Relaxed structures: R-3m Bi2Se3(0001) on Cmcm MgTi2O5(001)

6 cells of Bi2Se3(0001) on 5 of MgTi2O5(001), with [10-10] along [310]; the film is strained by +4.5% and −3.1% in the plane and −0.4% along its normal. The learned potential PET-MAD placed the film on the substrate, for up to three pairs of terminations. DFT then relaxed up to 6 Å on each side of the interface, with the rest of the substrate held and the rest of the film rigid, and the same atoms of each slab alone.

The interface (36 Bi, 20 Mg, 100 O, 54 Se and 40 Ti atoms), relaxed in r2SCAN+rVV10:
250
Lattice="5.5974 4.8526 0 -7.4632 9.7051 0 0 0 60.48" pbc="T T F"
O -1.867 4.427 6.592
O 1.865 4.427 6.592
O -3.732 9.279 6.592
O -0.001 9.279 6.592
O -1.867 14.132 6.592
O 1.866 1.772 7.071
O -3.731 6.624 7.071
O 0 6.624 7.071
O 3.732 6.624 7.071
O -1.866 11.477 7.071
Ti -0.002 1.22 7.241
Ti -1.867 6.073 7.241
Ti 1.864 6.073 7.241
Ti -3.733 10.925 7.241
Ti -0.002 10.925 7.241
O 0 3.031 8.332
Ti -1.867 3.481 8.254
Ti 1.864 3.481 8.254
O -5.598 7.883 8.332
O -1.866 7.883 8.332
O 1.866 7.883 8.332
Ti -3.733 8.333 8.254
Ti -0.001 8.333 8.254
O -3.732 12.736 8.332
Ti -1.867 13.186 8.254
O -0.001 0.427 8.88
O -1.867 5.279 8.88
O 1.864 5.279 8.88
O -3.733 10.132 8.88
O -0.001 10.132 8.88
Mg 0 1.929 10.238
O -1.865 2.743 10.186
O 1.866 2.743 10.186
Mg -1.866 6.782 10.238
Mg 1.865 6.782 10.238
O -3.731 7.596 10.186
O 0 7.596 10.186
Mg -3.732 11.634 10.238
Mg 0 11.634 10.238
O -1.866 12.448 10.186
O 0 0.456 11.562
O -1.866 5.309 11.562
O 1.866 5.309 11.562
O -3.732 10.161 11.562
O 0 10.161 11.562
Ti -1.866 3.56 12.028
Ti 1.866 3.56 12.028
Ti -3.732 8.412 12.028
Ti 0 8.412 12.028
Ti -1.866 13.265 12.028
O 0 3.044 12.072
O -5.597 7.897 12.072
O -1.866 7.897 12.072
O 1.866 7.897 12.072
O -3.732 12.749 12.072
O 1.866 1.808 13.317
O -3.732 6.661 13.317
O 0 6.661 13.317
O 3.732 6.661 13.317
O -1.866 11.513 13.317
Ti 0 1.293 13.361
Ti -1.866 6.145 13.361
Ti 1.866 6.145 13.361
Ti -3.732 10.998 13.361
Ti 0 10.998 13.361
O -1.866 4.396 13.827
O 1.866 4.397 13.827
O -3.732 9.249 13.827
O 0 9.249 13.827
O -1.866 14.102 13.827
O 0 2.116 15.187
Mg -1.866 2.945 15.187
Mg 1.866 2.945 15.187
O -1.866 6.969 15.187
O 1.866 6.969 15.187
Mg -3.732 7.798 15.187
Mg 0 7.798 15.187
O -3.732 11.821 15.187
O 0 11.821 15.187
Mg -1.866 12.65 15.187
O -1.866 4.396 16.546
O 1.866 4.397 16.546
O -3.732 9.249 16.546
O 0 9.249 16.546
O -1.866 14.102 16.546
Ti 0 1.293 17.012
Ti -1.866 6.145 17.012
Ti 1.866 6.145 17.012
Ti -3.732 10.998 17.012
Ti 0 10.998 17.012
O 1.866 1.808 17.056
O -3.732 6.661 17.056
O 0 6.661 17.056
O 3.732 6.661 17.056
O -1.866 11.513 17.056
O 0 3.044 18.301
Ti -1.866 3.56 18.345
Ti 1.866 3.56 18.345
O -5.597 7.897 18.301
O -1.866 7.897 18.301
O 1.866 7.897 18.301
Ti -3.732 8.412 18.345
Ti 0 8.412 18.345
O -3.732 12.749 18.301
Ti -1.866 13.265 18.345
O 0 0.456 18.811
O -1.866 5.309 18.811
O 1.866 5.309 18.811
O -3.732 10.161 18.811
O 0 10.161 18.811
Mg 0.003 1.902 20.185
O -1.866 2.743 20.176
O 1.867 2.744 20.173
Mg -1.868 6.751 20.189
Mg 1.865 6.752 20.187
O -3.731 7.594 20.172
O -0.001 7.595 20.175
Mg -3.729 11.608 20.185
Mg 0 11.605 20.188
O -1.864 12.448 20.171
O 0.008 0.443 21.533
O -1.875 5.288 21.544
O 1.862 5.291 21.538
O -3.72 10.149 21.536
O 0 10.143 21.545
O 0.001 3.058 22.05
Ti -1.866 3.56 21.981
Ti 1.87 3.568 21.981
O -5.595 7.914 22.043
O -1.867 7.911 22.045
O 1.863 7.909 22.05
Ti -3.732 8.428 21.974
Ti -0.003 8.416 21.978
O -3.727 12.766 22.047
Ti -1.861 13.281 21.977
O 1.877 1.783 23.232
O -3.736 6.631 23.229
O -0.009 6.626 23.226
O 3.733 6.629 23.227
O -1.857 11.491 23.235
Ti 0.008 1.307 23.375
Ti -1.874 6.146 23.369
Ti 1.865 6.151 23.372
Ti -3.722 11.015 23.376
Ti -0.001 11.004 23.373
O -1.862 14.115 23.849
O -1.865 4.406 23.869
O 1.871 4.405 23.858
O -3.733 9.267 23.852
O -0.003 9.262 23.869
Mg -1.863 2.818 24.97
Mg 1.878 2.831 24.98
Mg -3.733 7.697 24.96
Mg -0.007 7.673 24.96
Mg -1.855 12.556 24.981
O 0.01 2.192 25.065
O -1.882 7.07 25.065
O 1.855 7.058 25.056
O -3.712 11.901 25.079
O 0.006 11.918 25.078
Se -2.958 9.741 27.569
Se 1.099 10.555 27.595
Se -1.417 13.825 27.63
Se 1.992 3.355 27.735
Se -0.461 6.525 27.678
Se 3.552 7.375 27.76
Bi -4.77 8.118 29.136
Bi 0.196 1.683 29.214
Bi -2.351 4.934 29.216
Bi -0.766 8.945 29.159
Bi -3.203 12.168 29.157
Bi 1.704 5.751 29.25
Se -0.028 4.057 31.129
Se 4.035 4.856 31.11
Se -2.525 7.338 31.11
Se 1.515 8.141 31.129
Se -4.986 10.535 31.096
Se -0.96 11.36 31.093
Bi -1.805 2.433 33.032
Bi 2.237 3.242 33.032
Bi -4.293 5.668 33.032
Bi -0.251 6.477 33.032
Bi -6.781 8.903 33.032
Bi -2.738 9.712 33.032
Se 0.416 1.616 34.577
Se -2.072 4.851 34.577
Se 1.97 5.659 34.577
Se -4.56 8.086 34.577
Se -0.517 8.894 34.577
Se -3.005 12.129 34.577
Se -0.032 4.068 37.336
Se 4.01 4.877 37.336
Se -2.52 7.303 37.336
Se 1.522 8.112 37.336
Se -5.008 10.538 37.336
Se -0.965 11.347 37.336
Bi -1.858 2.438 38.878
Bi 2.185 3.247 38.878
Bi -4.346 5.673 38.878
Bi -0.303 6.482 38.878
Bi -6.833 8.908 38.878
Bi -2.791 9.717 38.878
Se 0.347 1.629 40.803
Se -2.141 4.864 40.803
Se 1.902 5.673 40.803
Se -4.629 8.1 40.803
Se -0.586 8.908 40.803
Se -3.074 12.143 40.803
Bi 0.06 4.05 42.734
Bi 4.103 4.859 42.734
Bi -2.427 7.285 42.734
Bi 1.615 8.094 42.734
Bi -4.915 10.52 42.734
Bi -0.872 11.329 42.734
Se -1.761 2.424 44.278
Se 2.281 3.233 44.278
Se -4.249 5.659 44.278
Se -0.206 6.468 44.278
Se -6.737 8.894 44.278
Se -2.694 9.703 44.278
Se 0.279 1.642 47.037
Se -2.209 4.877 47.037
Se 1.833 5.686 47.037
Se -4.697 8.112 47.037
Se -0.654 8.921 47.037
Se -3.142 12.156 47.037
Bi 0.008 4.055 48.579
Bi 4.051 4.864 48.579
Bi -2.48 7.29 48.579
Bi 1.563 8.099 48.579
Bi -4.968 10.525 48.579
Bi -0.925 11.334 48.579
Se -1.777 2.423 50.477
Se 2.265 3.232 50.477
Se -4.265 5.659 50.477
Se -0.222 6.467 50.477
Se -6.753 8.893 50.477
Se -2.71 9.702 50.477
Bi 0.477 1.596 52.405
Bi -2.01 4.831 52.405
Bi 2.032 5.64 52.405
Bi -4.498 8.066 52.405
Bi -0.456 8.875 52.405
Bi -2.943 12.11 52.405
Se 0.217 4.01 53.927
Se 4.26 4.819 53.927
Se -2.271 7.245 53.927
Se 1.772 8.054 53.927
Se -4.759 10.48 53.927
Se -0.716 11.289 53.927

The strained slab of R-3m Bi2Se3(0001) alone (36 Bi and 54 Se atoms), relaxed in r2SCAN+rVV10:
90
Lattice="5.5974 4.8526 0 -7.4632 9.7051 0 0 0 40.32" pbc="T T F"
Se 2.028 3.298 7.036
Se -0.458 6.535 7.035
Se 3.584 7.344 7.037
Se -2.947 9.768 7.035
Se 1.095 10.578 7.037
Se -1.392 13.812 7.037
Bi 0.214 1.668 8.559
Bi -2.274 4.904 8.559
Bi 1.768 5.712 8.558
Bi -4.762 8.138 8.56
Bi -0.721 8.946 8.558
Bi -3.209 12.182 8.557
Se -0.019 4.078 10.486
Se 4.024 4.887 10.486
Se -2.507 7.314 10.487
Se 1.535 8.123 10.487
Se -4.996 10.547 10.486
Se -0.954 11.358 10.486
Bi -1.8 2.44 12.39
Bi 2.243 3.249 12.39
Bi -4.287 5.676 12.39
Bi -0.245 6.484 12.39
Bi -6.775 8.911 12.39
Bi -2.733 9.719 12.39
Se 0.421 1.623 13.935
Se -2.067 4.858 13.935
Se 1.976 5.667 13.935
Se -4.554 8.093 13.935
Se -0.512 8.902 13.935
Se -2.999 12.137 13.935
Se -0.027 4.076 16.694
Se 4.016 4.885 16.694
Se -2.514 7.311 16.694
Se 1.528 8.12 16.694
Se -5.002 10.546 16.694
Se -0.96 11.355 16.694
Bi -1.852 2.446 18.236
Bi 2.191 3.254 18.236
Bi -4.34 5.681 18.236
Bi -0.297 6.489 18.236
Bi -6.828 8.916 18.236
Bi -2.785 9.724 18.236
Se 0.353 1.637 20.161
Se -2.135 4.872 20.161
Se 1.908 5.681 20.161
Se -4.623 8.107 20.161
Se -0.58 8.916 20.161
Se -3.068 12.151 20.161
Bi 0.066 4.058 22.091
Bi 4.109 4.867 22.091
Bi -2.421 7.293 22.091
Bi 1.621 8.102 22.091
Bi -4.909 10.528 22.091
Bi -0.867 11.337 22.091
Se -1.756 2.432 23.636
Se 2.287 3.241 23.636
Se -4.243 5.667 23.636
Se -0.201 6.476 23.636
Se -6.731 8.902 23.636
Se -2.688 9.711 23.636
Se 0.284 1.65 26.395
Se -2.203 4.885 26.395
Se 1.839 5.693 26.395
Se -4.691 8.12 26.395
Se -0.649 8.928 26.395
Se -3.136 12.164 26.395
Bi 0.014 4.063 27.937
Bi 4.056 4.872 27.937
Bi -2.474 7.298 27.937
Bi 1.569 8.107 27.937
Bi -4.962 10.533 27.937
Bi -0.919 11.342 27.937
Se -1.772 2.431 29.834
Se 2.271 3.24 29.834
Se -4.259 5.666 29.834
Se -0.217 6.475 29.834
Se -6.747 8.901 29.834
Se -2.705 9.71 29.834
Bi 0.483 1.604 31.763
Bi -2.005 4.839 31.763
Bi 2.038 5.648 31.763
Bi -4.492 8.074 31.763
Bi -0.45 8.883 31.763
Bi -2.938 12.118 31.763
Se 0.223 4.017 33.285
Se 4.265 4.826 33.285
Se -2.265 7.253 33.285
Se 1.778 8.061 33.285
Se -4.753 10.488 33.285
Se -0.71 11.296 33.285

The interface (36 Bi, 20 Mg, 100 O, 54 Se and 40 Ti atoms), relaxed in r2SCAN+rVV10:
250
Lattice="5.5974 4.8526 0 -7.4632 9.7051 0 0 0 60.48" pbc="T T F"
O -1.865 2.626 6.702
O 1.867 2.626 6.702
O -3.73 7.479 6.702
O 0.001 7.479 6.702
O -1.865 12.331 6.702
Mg 0 2.023 6.827
Mg -1.866 6.875 6.827
Mg 1.865 6.875 6.827
Mg -3.732 11.728 6.827
Mg 0 11.728 6.827
O -0.001 0.435 7.918
O -1.867 5.288 7.918
O 1.864 5.288 7.918
O -3.733 10.14 7.918
O -0.001 10.14 7.918
Ti -1.867 3.538 8.397
Ti 1.865 3.538 8.397
Ti -3.733 8.39 8.397
Ti -0.001 8.39 8.397
Ti -1.867 13.243 8.397
O -0.002 3.073 8.553
O -5.599 7.925 8.553
O -1.867 7.925 8.553
O 1.864 7.925 8.553
O -3.733 12.778 8.553
O 1.865 1.778 9.73
O -3.732 6.631 9.73
O -0.001 6.631 9.73
O 3.731 6.631 9.73
O -1.867 11.483 9.73
Ti 0.002 1.263 9.796
Ti -1.864 6.115 9.796
Ti 1.868 6.115 9.796
Ti -3.729 10.968 9.796
Ti 0.002 10.968 9.796
O -1.865 4.399 10.241
O 1.866 4.4 10.241
O -3.731 9.252 10.241
O 0 9.252 10.241
O -1.865 14.105 10.241
O 0 2.116 11.601
Mg -1.866 2.945 11.601
Mg 1.866 2.945 11.601
O -1.866 6.969 11.601
O 1.866 6.969 11.601
Mg -3.732 7.798 11.601
Mg 0 7.798 11.601
O -3.732 11.821 11.601
O 0 11.821 11.601
Mg -1.866 12.65 11.601
O -1.866 4.396 12.961
O 1.866 4.397 12.961
O -3.732 9.249 12.961
O 0 9.249 12.961
O -1.866 14.102 12.961
Ti 0 1.293 13.427
Ti -1.866 6.145 13.427
Ti 1.866 6.145 13.427
Ti -3.732 10.998 13.427
Ti 0 10.998 13.427
O 1.866 1.808 13.471
O -3.732 6.661 13.471
O 0 6.661 13.471
O 3.732 6.661 13.471
O -1.866 11.513 13.471
O 0 3.044 14.716
O -5.597 7.897 14.716
O -1.866 7.897 14.716
O 1.866 7.897 14.716
O -3.732 12.749 14.716
Ti -1.866 3.56 14.76
Ti 1.866 3.56 14.76
Ti -3.732 8.412 14.76
Ti 0 8.412 14.76
Ti -1.866 13.265 14.76
O 0 0.456 15.226
O -1.866 5.309 15.226
O 1.866 5.309 15.226
O -3.732 10.161 15.226
O 0 10.161 15.226
Mg 0 1.907 16.586
O -1.866 2.737 16.586
O 1.866 2.737 16.586
Mg -1.866 6.76 16.586
Mg 1.866 6.76 16.586
O -3.732 7.589 16.586
O 0 7.589 16.586
Mg -3.732 11.613 16.586
Mg 0 11.613 16.586
O -1.866 12.442 16.586
O 0 0.456 17.945
O -1.866 5.309 17.945
O 1.866 5.309 17.945
O -3.732 10.161 17.945
O 0 10.161 17.945
Ti -1.866 3.56 18.411
Ti 1.866 3.56 18.411
Ti -3.732 8.412 18.411
Ti 0 8.412 18.411
Ti -1.866 13.265 18.411
O 0 3.044 18.455
O -5.597 7.897 18.455
O -1.866 7.897 18.455
O 1.866 7.897 18.455
O -3.732 12.749 18.455
Ti 0 1.293 19.744
O 1.866 1.808 19.7
Ti -1.866 6.145 19.744
Ti 1.866 6.145 19.744
O -3.732 6.661 19.7
O 0 6.661 19.7
O 3.732 6.661 19.7
Ti -3.732 10.998 19.744
Ti 0 10.998 19.744
O -1.866 11.513 19.7
O -1.866 4.396 20.21
O 1.866 4.397 20.21
O -3.732 9.249 20.21
O 0 9.249 20.21
O -1.866 14.102 20.21
Mg -1.864 2.908 21.529
Mg 1.86 2.921 21.541
Mg -3.727 7.781 21.537
Mg 0.008 7.764 21.526
Mg -1.869 12.638 21.543
O 0 2.097 21.585
O 1.869 6.943 21.583
O -1.863 6.959 21.575
O -3.736 11.82 21.578
O -0.001 11.826 21.572
O -1.84 4.413 22.872
O 1.855 4.404 22.91
O -3.699 9.295 22.887
O 0.053 9.288 22.858
O -1.867 14.132 22.912
O 1.863 1.814 23.444
O 3.726 6.647 23.438
O -3.725 6.681 23.417
O 0.001 6.654 23.423
O -1.861 11.542 23.427
Ti 0 1.352 23.509
Ti -1.871 6.216 23.492
Ti 1.859 6.191 23.505
Ti -3.724 11.089 23.497
Ti 0.005 11.097 23.487
Ti -1.879 3.62 24.507
Ti -3.707 8.507 24.538
Ti 0.011 8.5 24.487
Ti 1.855 3.609 24.57
O -1.837 7.94 24.626
O -5.562 7.96 24.641
Ti -1.855 13.335 24.579
O -0.023 3.086 24.695
O 1.858 7.923 24.661
O -3.726 12.812 24.676
O -1.963 5.273 25.15
O -0.076 10.155 25.133
O 0.027 0.432 25.196
O 1.839 5.263 25.191
O -3.728 10.166 25.164
Se 2.019 2.098 27.462
Se 3.627 6.173 27.53
Se -1.445 12.492 27.5
Se -0.372 5.304 27.625
Se -2.989 8.351 27.581
Se 1.152 9.207 27.656
Bi 3.836 3.674 29.013
Bi -5.2 9.305 29.021
Bi -0.148 2.859 29.077
Bi -2.631 6.023 29.136
Bi -1.126 10.075 29.064
Bi 1.441 6.859 29.16
Se -4.98 6.924 30.926
Se -3.405 10.944 30.927
Se 0.049 0.42 31.002
Se -0.895 7.749 31.006
Se -2.405 3.678 31.083
Se 1.633 4.453 31.077
Bi 1.828 2.079 32.93
Bi -0.66 5.314 32.93
Bi 3.383 6.123 32.93
Bi -3.147 8.549 32.93
Bi 0.895 9.358 32.93
Bi -1.593 12.593 32.93
Se -0.393 2.896 34.474
Se 3.65 3.705 34.474
Se -2.881 6.131 34.474
Se 1.162 6.94 34.474
Se -5.368 9.366 34.474
Se -1.326 10.175 34.474
Se 0.055 0.443 37.233
Se -2.433 3.678 37.233
Se 1.61 4.487 37.233
Se -4.92 6.913 37.233
Se -0.878 7.722 37.233
Se -3.366 10.957 37.233
Bi 1.881 2.074 38.776
Bi -0.607 5.309 38.776
Bi 3.435 6.117 38.776
Bi -3.095 8.544 38.776
Bi 0.948 9.352 38.776
Bi -1.54 12.588 38.776
Se -0.324 2.882 40.7
Se 3.718 3.691 40.7
Se -2.812 6.117 40.7
Se 1.231 6.926 40.7
Se -5.3 9.352 40.7
Se -1.257 10.161 40.7
Bi -0.038 0.461 42.631
Bi -2.526 3.696 42.631
Bi 1.517 4.505 42.631
Bi -5.013 6.931 42.631
Bi -0.971 7.74 42.631
Bi -3.458 10.975 42.631
Se 1.784 2.087 44.175
Se -0.704 5.322 44.175
Se 3.339 6.131 44.175
Se -3.192 8.557 44.175
Se 0.851 9.366 44.175
Se -1.637 12.601 44.175
Se -0.256 2.87 46.934
Se 3.787 3.678 46.934
Se -2.744 6.105 46.934
Se 1.299 6.913 46.934
Se -5.231 9.34 46.934
Se -1.189 10.148 46.934
Bi 0.015 0.456 48.477
Bi -2.473 3.691 48.477
Bi 1.57 4.5 48.477
Bi -4.961 6.926 48.477
Bi -0.918 7.735 48.477
Bi -3.406 10.97 48.477
Se 1.8 2.088 50.374
Se -0.688 5.323 50.374
Se 3.355 6.132 50.374
Se -3.176 8.558 50.374
Se 0.867 9.367 50.374
Se -1.621 12.602 50.374
Bi -0.455 2.915 52.302
Bi 3.588 3.724 52.302
Bi -2.942 6.15 52.302
Bi 1.1 6.959 52.302
Bi -5.43 9.385 52.302
Bi -1.388 10.194 52.302
Se -0.194 0.502 53.825
Se -2.682 3.737 53.825
Se 1.361 4.546 53.825
Se -5.17 6.972 53.825
Se -1.127 7.781 53.825
Se -3.615 11.016 53.825
